Relaxed point defects in Bi2OF4 (C2/c)

Each is one defect in a periodic cell, named by the atoms that it adds and removes. Nearby atoms may have rearranged, and its site needn't be the most stable one. Unless it was free, the lattice is the bulk crystal's, which may come from another functional.

O in place of one Bi atom (Bi19F40O11, charge -3), loosely relaxed in r2SCAN+rVV10:
70
Lattice="-2.78 2.9728 -9.6504 8.3784 2.9728 -5.645 -4.6461 -8.9183 -4.5519" pbc="T T T"
O 0.846 -2.699 -18.309
F 0.739 -0.735 -16.626
O -0.469 -2.947 -15.983
Bi -2.105 -4.271 -15.296
F 2.654 0.012 -15.074
F 2.12 -2.817 -15.018
F 0.06 0.991 -14.623
Bi 0.287 -1.554 -14.275
O 5.023 4.864 -14.045
O -1.394 -2.984 -13.49
Bi 3.511 1.304 -13.35
Bi -2.987 -1.59 -12.802
F 3.714 -2.117 -12.68
F 1.725 -0.009 -12.556
F 1.145 -2.899 -12.503
F 1.129 3.076 -12.492
F -2.783 -5.069 -12.365
F -0.84 -0.788 -12.265
F 3.71 3.479 -12.287
Bi 5.947 4.615 -12.038
F -4.768 -2.87 -11.944
Bi -0.616 -4.248 -11.752
F -5.052 -6.418 -11.705
Bi -0.649 1.71 -11.645
O 4.194 0.187 -11.514
O -2.286 -2.845 -10.987
Bi 2.587 -1.324 -10.74
Bi -3.964 -4.238 -10.338
F 4.761 -1.929 -10.211
F 2.723 2.134 -10.166
F 1.095 -5.776 -10.064
F -1.836 0.534 -10.11
F 2.752 -3.514 -9.974
F 0.187 -2.962 -9.998
F 0.749 0.041 -9.954
F 0.207 2.72 -9.867
F 4.631 3.886 -9.874
F -1.705 -5.085 -9.806
F -3.792 -0.888 -9.694
Bi 4.815 1.356 -9.622
F -3.683 -6.589 -9.465
Bi -1.593 -1.71 -9.104
O 3.261 -0.093 -8.931
O -3.255 -3.134 -8.441
Bi 1.421 1.444 -8.271
Bi 1.785 -4.533 -8.221
F 6.305 3.007 -8.079
F 5.773 -0.02 -8.024
F 1.79 -2.033 -7.683
F 3.801 2.128 -7.606
Bi -4.795 -7.557 -7.526
F -0.052 -6.119 -7.535
F -0.184 -0.106 -7.462
F -0.716 -3.019 -7.429
F -2.674 -0.894 -7.156
Bi 3.907 -1.236 -7.093
F -2.652 -6.754 -7.047
Bi -2.529 -4.288 -6.462
Bi 7.192 1.569 -6.485
O 2.29 0.174 -6.362
Bi 0.695 -1.241 -5.601
F 4.858 0.087 -5.427
F 0.957 -3.735 -5.223
F -1.011 -5.639 -4.991
F -1.672 -2.867 -4.914
F -1.032 0.188 -4.862
Bi 3.058 1.408 -4.541
O 1.425 0.027 -3.849
F 0.002 -2.067 -3
O 0.404 -0.015 -1.362

O in place of one Bi atom (Bi19F40O11, charge -2, atomic moments summing to 0.9 μB), loosely relaxed in r2SCAN+rVV10:
70
Lattice="-2.78 2.9728 -9.6504 8.3784 2.9728 -5.645 -4.6461 -8.9183 -4.5519" pbc="T T T"
O 0.893 -2.629 -18.175
F 0.675 -0.692 -16.638
O -0.444 -2.91 -16.046
Bi -2.075 -4.244 -15.408
F 2.096 -2.922 -14.96
F 2.631 -0.033 -15.02
F 0.045 0.993 -14.639
Bi 0.28 -1.552 -14.311
O 5.592 5.108 -14.21
O -1.381 -3.02 -13.544
Bi 3.5 1.298 -13.349
Bi -2.996 -1.617 -12.838
F 3.706 -2.133 -12.685
F 3.747 3.728 -12.643
F 1.107 -2.859 -12.453
F 1.704 0.032 -12.514
F 1.145 3.078 -12.481
F -2.808 -5.045 -12.373
F -0.871 -0.773 -12.333
F -4.78 -2.841 -11.9
Bi 6.028 4.512 -11.931
Bi -0.646 -4.245 -11.777
F -5.027 -6.401 -11.628
Bi -0.641 1.694 -11.641
O 4.194 0.159 -11.52
O -2.266 -2.841 -11.003
Bi 2.576 -1.325 -10.751
Bi -3.957 -4.247 -10.338
F 4.75 -1.956 -10.209
F 2.754 2.145 -10.243
F -1.855 0.499 -10.112
F 4.698 3.838 -10.058
F 1.192 -5.871 -9.893
F -1.722 -5.12 -9.852
F 2.721 -3.534 -9.92
F 0.16 -3.07 -9.916
F 0.733 0.011 -9.938
F 0.195 2.699 -9.861
F -3.8 -0.92 -9.679
Bi 4.82 1.316 -9.644
F -3.691 -6.579 -9.399
Bi -1.612 -1.728 -9.097
O 3.255 -0.092 -8.941
O -3.249 -3.137 -8.434
Bi 1.435 1.451 -8.288
Bi 1.617 -4.396 -8.183
F 5.768 0.002 -7.978
F 6.278 2.977 -8.015
F 1.739 -1.99 -7.707
F 3.765 2.148 -7.652
Bi -4.778 -7.55 -7.489
F -0.143 -5.988 -7.507
F -0.698 -3.035 -7.406
F -0.218 -0.06 -7.424
Bi 3.913 -1.24 -7.102
F -2.692 -0.883 -7.1
F -2.667 -6.792 -7.005
Bi -2.534 -4.33 -6.451
Bi 7.189 1.549 -6.516
O 2.279 0.184 -6.369
Bi 0.699 -1.236 -5.612
F 4.832 0.053 -5.427
F 0.953 -3.752 -5.273
F -1.017 -5.713 -4.988
F -1.674 -2.927 -4.892
F -1.057 0.181 -4.837
Bi 3.045 1.385 -4.543
O 1.416 0.01 -3.847
F -0.09 -2.08 -2.921
O 0.409 -0.03 -1.361

Bi in place of one F atom (Bi21F39O10, charge +2), loosely relaxed in r2SCAN+rVV10:
70
Lattice="-2.78 2.9728 -9.6504 8.3784 2.9728 -5.645 -4.6461 -8.9183 -4.5519" pbc="T T T"
O 0.492 -3.139 -18.683
F 1.025 -0.855 -17.36
O -0.433 -2.707 -15.932
Bi 1.614 -3.57 -15.517
Bi -2.047 -4.19 -15.297
F 2.585 -0.079 -14.985
F 0.034 0.973 -14.584
F -3.864 -2.858 -14.518
F 0.095 -4.895 -14.421
Bi 0.08 -1.337 -13.962
Bi -6.225 -4.605 -13.599
O -1.457 -2.94 -13.436
Bi 3.432 1.182 -13.31
F 3.687 -2.137 -12.757
Bi -3.143 -1.587 -12.752
F 3.737 3.74 -12.666
F 1.077 -2.85 -12.476
F 1.634 -0.06 -12.461
F 1.168 3.148 -12.419
F -2.806 -5.068 -12.272
F -0.924 -0.782 -12.053
F -4.811 -2.988 -11.956
F -5.421 -5.832 -11.76
Bi -0.632 -4.317 -11.764
Bi -0.576 1.704 -11.668
O 4.109 -0.001 -11.442
O -2.283 -2.867 -10.937
Bi 2.544 -1.394 -10.719
Bi -3.866 -4.285 -10.256
F 2.806 -3.884 -10.292
F 4.706 -2.198 -10.161
F 2.817 2.182 -10.227
F 0.766 -5.992 -9.981
F -1.756 0.737 -9.997
F 0.233 -3.069 -9.931
F 0.822 0.025 -9.923
F 0.18 2.839 -9.824
F -1.767 -5.089 -9.714
Bi 4.904 1.298 -9.738
F -3.83 -6.667 -9.611
F -3.766 -0.853 -9.544
Bi -1.518 -1.875 -9.167
O 3.297 -0.127 -8.915
O -3.23 -3.105 -8.359
Bi 1.679 -4.682 -8.26
Bi 1.7 1.363 -8.272
F 5.771 0.062 -7.882
F 6.339 3.09 -7.93
F 3.804 2.154 -7.668
Bi -2.493 0.828 -7.628
Bi -4.714 -7.546 -7.508
F 1.842 -2.156 -7.529
F -0.086 -5.978 -7.406
F -0.718 -3.055 -7.394
F -0.19 0.072 -7.375
Bi 3.963 -1.267 -7.076
F -2.648 -6.739 -7.019
Bi -2.534 -4.32 -6.501
F -2.819 -1.113 -6.48
Bi 7.136 1.684 -6.457
O 2.351 0.16 -6.374
Bi 0.704 -1.199 -5.604
F 4.831 -0.014 -5.324
F 0.812 -3.627 -4.969
F -1.739 -3.08 -4.754
F -1.085 0.212 -4.765
Bi 3.146 1.37 -4.549
O 1.467 0.016 -3.836
F -0.058 -1.981 -2.772
O 0.552 0.104 -1.282

Bi in place of one F atom (Bi21F39O10, charge +4), loosely relaxed in r2SCAN+rVV10:
70
Lattice="-2.78 2.9728 -9.6504 8.3784 2.9728 -5.645 -4.6461 -8.9183 -4.5519" pbc="T T T"
O 0.491 -2.321 -18.483
Bi 1.231 -1.402 -16.697
O -0.684 -2.286 -15.984
Bi -1.908 -4.162 -15.432
F 1.923 -2.871 -15.138
F 2.666 0.006 -14.91
F -3.857 -2.981 -14.523
F -1.893 -0.486 -14.071
Bi 0.111 -1.594 -13.738
O -1.468 -3.101 -13.422
Bi 3.455 1.316 -13.295
F 3.772 -2.086 -12.966
F 3.943 4.051 -12.909
Bi -3.244 -1.777 -12.677
F 1.141 -3.225 -12.578
F 1.103 2.922 -12.46
F 1.65 0.039 -12.419
F -2.875 -5.171 -12.071
F -5.49 -5.746 -11.904
F -5.01 -3.105 -11.869
F -0.79 -1.09 -11.762
F -2.773 0.516 -11.761
Bi -0.746 -4.396 -11.665
Bi -0.624 1.566 -11.67
O 4.171 0.113 -11.493
F 3.068 -3.793 -11.018
O -2.387 -2.947 -10.878
Bi 2.605 -1.295 -10.695
F 4.815 3.937 -10.35
F 2.811 2.272 -10.217
F 0.683 -5.94 -10.088
F 4.747 -2.057 -10.139
Bi -3.871 -4.391 -10.004
F 0.222 -2.985 -10.017
F 0.207 2.789 -9.929
F 0.782 -0.014 -9.845
F -3.786 -0.848 -9.681
Bi 4.947 1.437 -9.705
F -3.784 -6.829 -9.575
F -1.771 -5.094 -9.496
Bi -1.614 -1.669 -9.226
O 3.315 -0.007 -8.964
F -2.056 0.974 -8.98
Bi 1.1 -4.563 -8.402
O -3.189 -3.003 -8.332
Bi 1.642 1.421 -8.298
F 2.484 -2.585 -8.164
F 6.401 2.812 -7.985
F 5.834 0.233 -7.863
F 3.798 2.171 -7.707
Bi -5.043 -7.538 -7.543
F -0.306 -6.091 -7.487
F -0.616 -2.974 -7.462
F -0.218 0.117 -7.324
Bi 4.061 -1.031 -7.123
F -2.844 -6.943 -6.863
F -2.695 -0.928 -6.916
Bi -2.162 1.174 -6.671
Bi -2.556 -4.229 -6.516
O 2.328 0.108 -6.428
Bi 7.148 1.533 -6.187
Bi 0.733 -1.342 -5.627
F 2.86 -2.313 -5.449
F 4.85 0.123 -5.339
F -1.113 -0.032 -4.908
F -1.684 -2.958 -4.822
Bi -3.323 -7.526 -4.495
Bi 2.963 1.261 -4.459
O 1.405 -0.295 -3.835
O 0.489 -0.087 -1.306

Bi in place of one F atom (Bi21F39O10, charge -2), loosely relaxed in r2SCAN+rVV10:
70
Lattice="-2.78 2.9728 -9.6504 8.3784 2.9728 -5.645 -4.6461 -8.9183 -4.5519" pbc="T T T"
O 0.363 -3.244 -18.619
Bi 1.355 -0.814 -16.858
O -0.598 -2.976 -15.954
Bi -2.14 -4.386 -15.276
F 2.861 0.529 -15.061
F 1.951 -3.198 -14.826
F -0.044 1.069 -14.47
Bi 0.233 -1.695 -14.175
Bi -6.182 -4.683 -13.857
O -1.491 -3.198 -13.399
Bi 3.515 1.381 -13.122
F 3.676 -2.132 -12.787
Bi -3.001 -1.648 -12.821
F 1.094 2.947 -12.555
F 3.693 3.74 -12.622
F 1.759 -0.174 -12.544
F 1.125 -3.11 -12.371
F -4.426 -3.301 -12.269
F -5.267 -6.367 -12.157
F -0.89 -0.893 -12.097
Bi 5.799 4.595 -12.147
F -2.819 -5.319 -11.861
Bi -0.725 1.587 -11.777
Bi -0.675 -4.284 -11.547
O 4.228 -0.004 -11.426
O -2.315 -2.797 -10.836
Bi 2.592 -1.383 -10.742
F 2.839 -3.923 -10.432
F 2.838 2.012 -10.445
F 4.788 -2.248 -10.265
F 0.804 -5.835 -10.241
Bi -3.929 -4.203 -10.115
F 4.67 3.752 -10.116
F 0.793 -0.059 -9.996
F 0.319 2.835 -10.043
F 0.236 -2.912 -9.912
F -1.748 0.734 -9.838
Bi 4.9 1.303 -9.648
F -3.824 -6.506 -9.371
F -1.727 -4.965 -9.41
F -3.689 -0.653 -9.316
Bi -1.564 -1.635 -9.021
O 3.285 -0.132 -8.947
O -3.232 -2.996 -8.274
Bi 1.45 1.349 -8.262
Bi 1.578 -4.683 -8.221
F 6.348 2.809 -8.118
F 5.886 -0.135 -7.983
F 3.777 2.137 -7.794
Bi -4.994 -7.57 -7.588
F 1.754 -1.888 -7.539
F -0.259 -0.063 -7.497
F -0.226 -6.254 -7.436
F -0.7 -2.984 -7.344
Bi 3.935 -0.899 -6.956
F -2.776 -6.838 -6.889
F -2.713 -0.877 -6.808
Bi -2.504 -4.317 -6.54
O 2.013 0.414 -6.3
Bi 7.134 1.6 -6.222
Bi 0.647 -1.222 -5.623
F 5.004 0.503 -5.205
F 0.953 -3.801 -5.081
F -0.99 -5.742 -5.039
F -1.653 -3.042 -4.864
F -1.075 0.213 -4.927
Bi 2.959 1.435 -4.411
O 1.316 0.01 -3.791
F 0.023 -2.137 -2.874
O 0.417 -0.038 -1.329

Bi in place of one F atom (Bi21F39O10, charge +3, atomic moments summing to 0.8 μB), loosely relaxed in r2SCAN+rVV10:
70
Lattice="-2.78 2.9728 -9.6504 8.3784 2.9728 -5.645 -4.6461 -8.9183 -4.5519" pbc="T T T"
O 0.448 -2.465 -18.458
Bi 1.309 -1.276 -16.802
O -0.791 -2.392 -15.989
Bi -1.993 -4.184 -15.392
F 2.025 -3.086 -15.066
F 2.7 0.025 -14.956
F 0.116 0.721 -15.034
F -3.848 -2.91 -14.512
F -1.876 -0.516 -14.184
Bi 0.143 -1.633 -13.919
O -1.441 -3.136 -13.413
Bi 3.475 1.343 -13.318
F 3.734 -2.079 -12.942
F 3.877 3.982 -12.895
F 1.165 -3.204 -12.578
Bi -3.121 -1.741 -12.64
F 1.653 0.031 -12.459
F 1.099 2.922 -12.445
Bi 6.154 4.221 -12.292
F -2.829 -5.183 -12.034
F -5.471 -5.724 -11.873
F -4.797 -3.108 -11.804
F -0.839 -1.048 -11.846
F -2.799 0.59 -11.848
Bi -0.646 1.581 -11.664
Bi -0.682 -4.381 -11.65
O 4.165 0.121 -11.504
F 3.027 -3.792 -10.97
O -2.298 -2.951 -10.844
Bi 2.574 -1.274 -10.748
F 4.769 3.906 -10.353
F 4.732 -2.043 -10.16
F 2.787 2.208 -10.241
F 0.65 -6.023 -10.063
Bi -3.821 -4.379 -10.014
F 0.264 -2.97 -10.005
F 0.754 -0.021 -9.854
F 0.201 2.82 -9.908
F -3.734 -0.848 -9.705
Bi 4.934 1.437 -9.714
F -3.757 -6.838 -9.564
F -1.738 -5.099 -9.469
Bi -1.57 -1.663 -9.186
O 3.287 -0.026 -8.981
F -2.032 0.973 -9.015
Bi 1.099 -4.645 -8.343
O -3.172 -2.991 -8.323
Bi 1.631 1.422 -8.304
F 2.292 -2.592 -7.977
F 6.369 2.866 -7.97
F 5.81 0.231 -7.882
F 3.795 2.17 -7.745
Bi -5.089 -7.465 -7.588
F -0.379 -6.137 -7.472
F -0.623 -2.998 -7.443
F -0.233 0.174 -7.299
Bi 4.049 -1.026 -7.144
F -2.864 -6.922 -6.903
F -2.699 -0.904 -6.911
Bi -2.547 -4.229 -6.497
O 2.324 0.119 -6.447
Bi 7.179 1.581 -6.181
Bi 0.74 -1.322 -5.638
F 4.853 0.065 -5.332
F -1.123 -0.003 -4.899
F -1.682 -2.93 -4.849
Bi -3.376 -7.502 -4.459
Bi 2.972 1.255 -4.447
O 1.414 -0.299 -3.841
O 0.476 -0.071 -1.3

Bi in place of one F atom (Bi21F39O10, charge +1, atomic moments summing to 0.8 μB), loosely relaxed in r2SCAN+rVV10:
70
Lattice="-2.78 2.9728 -9.6504 8.3784 2.9728 -5.645 -4.6461 -8.9183 -4.5519" pbc="T T T"
O 0.476 -3.144 -18.662
F 1.039 -0.867 -17.392
O -0.468 -2.646 -15.853
Bi 1.73 -3.15 -15.495
Bi -2.007 -4.195 -15.256
F 2.687 0.14 -15.029
F 0.084 0.945 -14.661
F -3.868 -2.816 -14.526
F -0.118 -4.974 -14.205
Bi 0.044 -1.342 -13.842
Bi -6.225 -4.649 -13.674
O -1.5 -2.929 -13.376
Bi 3.461 1.278 -13.23
F 3.66 -2.17 -12.786
Bi -3.192 -1.587 -12.73
F 1.223 3.006 -12.585
F 3.793 3.807 -12.595
F 1.654 -0.039 -12.461
F 1.028 -2.823 -12.353
F -5.254 -6.252 -12.298
F -2.809 -5.083 -12.265
F -4.821 -3.054 -11.985
F -0.965 -0.813 -11.892
Bi -0.659 -4.347 -11.769
Bi -0.599 1.722 -11.671
O 4.125 -0.02 -11.453
O -2.331 -2.856 -10.898
Bi 2.559 -1.391 -10.714
F 2.771 -3.89 -10.279
F 2.814 2.099 -10.32
Bi -3.895 -4.224 -10.201
F 4.702 -2.222 -10.195
F 0.296 3.076 -10.115
F 0.74 -6.009 -9.951
F 0.176 -3.124 -9.861
F 0.822 0.029 -9.938
F -1.689 0.884 -9.848
F -4.03 -6.713 -9.704
F -1.852 -5.151 -9.678
Bi 4.925 1.324 -9.744
F -3.685 -0.723 -9.429
Bi -1.51 -1.828 -9.163
O 3.315 -0.13 -8.93
O -3.225 -3.069 -8.348
Bi 1.704 1.353 -8.28
Bi 1.68 -4.679 -8.24
F 5.808 0.035 -7.896
F 6.318 3.059 -7.891
F 3.797 2.129 -7.656
Bi -4.811 -7.617 -7.614
F 1.87 -2.163 -7.627
F -0.094 -6.009 -7.424
F -0.127 -0.019 -7.401
Bi -2.348 0.972 -7.448
F -0.736 -3.007 -7.346
F -2.691 -6.752 -7.118
Bi 3.975 -1.268 -7.096
Bi -2.545 -4.339 -6.514
F -2.847 -1.097 -6.472
O 2.358 0.163 -6.394
Bi 7.131 1.671 -6.378
Bi 0.715 -1.243 -5.632
F 4.878 0.069 -5.409
F 0.782 -3.599 -4.881
F -1.758 -3.104 -4.762
F -1.073 -0.074 -4.732
Bi 3.162 1.358 -4.548
O 1.459 -0.022 -3.857
F -0.043 -2.027 -2.681
O 0.516 0.111 -1.306

Bi in place of one F atom (Bi21F39O10, charge +5, atomic moments summing to 0.9 μB), loosely relaxed in r2SCAN+rVV10:
70
Lattice="-2.78 2.9728 -9.6504 8.3784 2.9728 -5.645 -4.6461 -8.9183 -4.5519" pbc="T T T"
O 0.423 -2.26 -18.506
Bi 1.245 -1.349 -16.695
O -0.762 -2.202 -16.03
Bi -1.927 -4.191 -15.446
F 1.857 -2.853 -15.166
F 0.098 0.651 -15.107
F 2.677 0.007 -14.925
F -3.896 -3.04 -14.521
F -1.862 -0.427 -13.967
Bi 0.115 -1.579 -13.698
O -1.48 -3.095 -13.454
Bi 3.458 1.313 -13.295
F 3.788 -2.089 -13.027
F 3.951 4.066 -12.892
Bi -3.269 -1.797 -12.695
F 1.14 -3.219 -12.569
F 1.121 2.943 -12.46
F 1.647 0.026 -12.44
F -2.893 -5.16 -12.086
F -5.584 -5.737 -11.951
F -5.037 -3.116 -11.892
Bi -0.758 -4.417 -11.69
F -0.702 -1.149 -11.706
F -2.739 0.462 -11.683
Bi -0.615 1.577 -11.67
O 4.159 0.107 -11.497
F 3.093 -3.765 -11.045
O -2.393 -2.936 -10.894
Bi 2.592 -1.281 -10.689
F 4.797 3.964 -10.342
F 2.814 2.3 -10.206
F 4.748 -2.049 -10.132
F 0.668 -5.885 -10.046
Bi -3.864 -4.406 -9.99
F 0.268 -3.11 -9.939
F 0.789 0.008 -9.853
F 0.223 2.828 -9.95
F -3.762 -0.858 -9.661
Bi 4.952 1.434 -9.709
F -3.799 -6.835 -9.584
F -1.784 -5.11 -9.541
Bi -1.635 -1.664 -9.255
O 3.308 0.001 -8.964
F -2.056 0.968 -8.97
Bi 1.114 -4.557 -8.373
O -3.159 -3.013 -8.332
Bi 1.635 1.426 -8.291
F 2.398 -2.607 -8.134
F 6.387 2.821 -7.965
F 5.848 0.229 -7.876
F 3.798 2.172 -7.695
Bi -5.057 -7.539 -7.538
F -0.319 -6.003 -7.508
F -0.471 -3.143 -7.466
F -0.209 0.102 -7.321
Bi 4.071 -1.009 -7.126
F -2.683 -0.948 -6.924
F -2.844 -6.942 -6.829
Bi -2.143 1.149 -6.652
Bi -2.569 -4.25 -6.512
O 2.335 0.112 -6.421
Bi 7.169 1.542 -6.181
Bi 0.746 -1.359 -5.62
F 4.859 0.13 -5.356
F -1.672 -2.952 -4.851
F -1.124 -0.054 -4.897
Bi -3.284 -7.486 -4.534
Bi 2.956 1.253 -4.479
O 1.414 -0.298 -3.838
O 0.491 -0.09 -1.306

Bi in place of one F atom (Bi21F39O10, charge -1, atomic moments summing to 0.9 μB), loosely relaxed in r2SCAN+rVV10:
70
Lattice="-2.78 2.9728 -9.6504 8.3784 2.9728 -5.645 -4.6461 -8.9183 -4.5519" pbc="T T T"
O 0.402 -3.186 -18.619
Bi 1.395 -0.991 -16.73
O -0.538 -2.932 -15.983
Bi -2.118 -4.346 -15.312
F 2.886 0.521 -15.148
F 1.927 -3.269 -14.772
F -3.811 -2.819 -14.613
F 0.002 1.057 -14.509
Bi 0.229 -1.715 -14.067
Bi -6.186 -4.694 -13.827
O -1.48 -3.19 -13.403
Bi 3.522 1.377 -13.168
F 3.689 -2.139 -12.785
Bi -3.017 -1.634 -12.793
F 3.687 3.765 -12.7
F 1.765 -0.181 -12.579
F 1.118 2.978 -12.556
F 1.128 -3.084 -12.319
Bi 5.809 4.576 -12.154
F -4.599 -3.098 -12.093
F -0.886 -0.881 -12.064
F -2.861 -5.221 -11.971
Bi -0.703 1.602 -11.761
Bi -0.691 -4.305 -11.562
O 4.217 0.024 -11.43
O -2.299 -2.804 -10.842
Bi 2.592 -1.368 -10.751
F 2.806 2.046 -10.396
F 2.793 -3.901 -10.316
F 4.744 -2.224 -10.223
F 4.661 3.754 -10.158
F 0.763 -5.887 -10.137
Bi -3.898 -4.211 -10.103
F 0.325 2.873 -10.057
F 0.799 -0.004 -10.017
F 0.221 -2.952 -9.876
F -1.744 0.761 -9.821
Bi 4.901 1.33 -9.646
F -3.821 -6.589 -9.475
F -1.746 -4.991 -9.451
F -3.679 -0.655 -9.343
Bi -1.554 -1.636 -9.017
O 3.273 -0.102 -8.946
Bi 1.544 -4.643 -8.293
O -3.224 -3.004 -8.275
Bi 1.47 1.372 -8.298
F 6.329 2.865 -8.056
F 5.835 -0.041 -7.952
F 3.756 2.17 -7.779
F -0.623 2.51 -7.676
Bi -4.979 -7.574 -7.635
F 1.777 -1.979 -7.598
F -0.19 -6.135 -7.45
F -0.19 -0.088 -7.475
F -0.703 -3 -7.335
Bi 3.903 -0.975 -7.002
F -2.752 -6.827 -6.94
F -2.72 -0.877 -6.84
Bi -2.51 -4.318 -6.508
O 2.156 0.315 -6.338
Bi 7.176 1.615 -6.233
Bi 0.681 -1.269 -5.634
F 4.883 0.358 -5.35
F 0.957 -3.796 -5.042
F -1.076 0.136 -4.908
F -1.658 -3.043 -4.829
Bi 2.971 1.419 -4.427
O 1.333 -0.013 -3.817
F 0.003 -2.136 -2.792
O 0.43 -0.013 -1.329

Bi in place of one F atom (Bi21F39O10, charge -3, atomic moments summing to 0.8 μB), loosely relaxed in r2SCAN+rVV10:
70
Lattice="-2.78 2.9728 -9.6504 8.3784 2.9728 -5.645 -4.6461 -8.9183 -4.5519" pbc="T T T"
Bi 1.431 -1.122 -17.005
O -0.664 -2.967 -15.844
Bi -2.172 -4.333 -15.122
F 2.8 0.297 -15.071
F 1.939 -3.188 -14.69
F 0.02 1.044 -14.461
Bi 0.26 -1.56 -14.253
F -0.214 -5.093 -14.089
O 4.626 5.344 -13.964
O -1.518 -3.046 -13.35
Bi 3.53 1.412 -13.284
F 3.685 -2.067 -12.758
Bi -2.985 -1.596 -12.71
F 1.735 -0.024 -12.544
F 1.08 2.927 -12.524
F -4.413 -3.275 -12.328
F 1.167 -3.012 -12.307
Bi 5.814 4.758 -12.193
F -2.756 -5.296 -12.066
F 3.731 3.464 -12.087
F -0.958 -0.825 -11.884
Bi -0.604 -4.272 -11.682
Bi -0.725 1.617 -11.698
O 4.161 0.18 -11.482
O -2.291 -2.879 -10.878
Bi 2.541 -1.316 -10.807
F 2.855 -3.813 -10.39
F 0.802 -5.818 -10.293
Bi -3.856 -4.278 -10.184
F 2.693 2.047 -10.166
F 4.756 -1.937 -10.143
F 0.755 0.002 -10.017
F 0.266 -2.94 -9.912
F 0.226 2.861 -9.946
F -3.701 -0.833 -9.765
F -1.806 0.8 -9.723
Bi 4.79 1.35 -9.566
F -3.805 -6.617 -9.527
F -1.714 -5.058 -9.51
Bi -1.536 -1.615 -9.125
O 3.234 -0.18 -8.919
O -3.219 -3.022 -8.355
Bi 1.511 -4.774 -8.256
Bi 1.452 1.312 -8.194
F 6.379 2.862 -8.147
F 5.806 -0.096 -8.034
Bi -4.967 -7.558 -7.659
F 3.824 1.96 -7.556
F -0.105 -6.411 -7.506
F -0.133 -0.274 -7.541
F -0.713 -2.976 -7.389
F 1.837 -2.109 -7.446
F -0.461 2.315 -7.364
F -2.664 -6.652 -7.238
F -2.672 -0.785 -7.237
Bi 3.916 -1.101 -7.012
Bi -2.522 -4.163 -6.528
O 2.115 0.236 -6.31
Bi 7.106 1.562 -6.273
Bi 0.645 -1.282 -5.583
F 5.092 0.314 -5.229
F -0.957 -5.518 -5.088
F 0.94 -3.685 -4.991
F -1.688 -2.769 -4.936
F -1.083 0.192 -4.938
Bi -3.259 -7.34 -4.543
Bi 3.024 1.385 -4.48
O 1.344 0.003 -3.78
F 0.019 -2.063 -2.846
O 0.412 0.029 -1.282

Bi in place of one O atom (Bi21F40O9, charge +3), loosely relaxed in r2SCAN+rVV10:
70
Lattice="-2.78 2.9728 -9.6504 8.3784 2.9728 -5.645 -4.6461 -8.9183 -4.5519" pbc="T T T"
O 0.493 -3.137 -18.677
F 1.078 -1.026 -17.335
O -0.54 -2.821 -16.082
Bi -2.208 -4.286 -15.395
F 2.033 -2.91 -15.152
F 2.039 2.72 -14.851
F 2.574 -0.111 -14.756
F 0.138 -4.867 -14.622
F 0.029 0.807 -14.569
F -3.957 -2.965 -14.439
Bi 0.145 -1.732 -14.224
Bi -6.245 -4.68 -13.761
O -1.455 -3.08 -13.444
F 3.645 -2.114 -13
Bi 3.428 1.38 -12.908
Bi -3.03 -1.614 -12.763
F 3.641 3.889 -12.778
F 1.149 -3.113 -12.617
F 1.564 -0.003 -12.37
F 1.084 3.181 -12.439
F 5.506 2.105 -12.16
Bi 5.771 4.718 -12.218
F -3.029 -4.843 -12.137
F -0.894 -0.878 -12.15
F -5.397 -5.981 -11.97
Bi -0.629 1.615 -11.786
Bi -0.778 -4.252 -11.593
F -4.915 -2.833 -11.631
O 4.097 -0.095 -11.287
Bi 2.35 -1.799 -11.161
O -2.364 -2.753 -10.793
F 3.079 2.285 -10.743
F 4.619 -2.5 -10.541
F 2.67 -4.021 -10.416
F -3.652 -6.826 -10.126
F 0.728 -6.14 -9.973
Bi -3.911 -4.204 -9.963
F 0.281 -2.789 -9.981
F 0.28 2.875 -9.912
F -1.679 0.839 -9.838
Bi 5.356 1.898 -9.838
F -1.783 -5.032 -9.57
F 1.216 -0.01 -9.641
F -3.701 -0.627 -9.289
Bi -1.609 -1.605 -9.04
Bi 3.401 -0.112 -8.899
Bi 1.547 -4.709 -8.315
O -3.227 -2.957 -8.216
F 6.383 2.948 -8.007
Bi 1.183 1.787 -7.867
Bi -4.736 -7.624 -7.758
F 5.544 -0.081 -7.839
F 3.563 2.48 -7.603
F -2.708 -6.661 -7.419
F -0.215 -5.957 -7.422
F -0.696 -2.919 -7.357
F 1.917 -2.505 -7.399
F -0.315 0.146 -7.349
Bi 4.295 -1.904 -6.699
O 2.403 0.039 -6.688
Bi -2.512 -4.239 -6.46
Bi 7.253 1.593 -6.252
Bi 0.79 -1.347 -5.828
F 0.824 -3.801 -5.046
F -1.079 0.028 -4.858
F -1.683 -2.925 -4.778
Bi 3.179 1.3 -4.692
O 1.486 -0.073 -3.993
F -0.009 -2.107 -2.69
O 0.563 0.124 -1.408
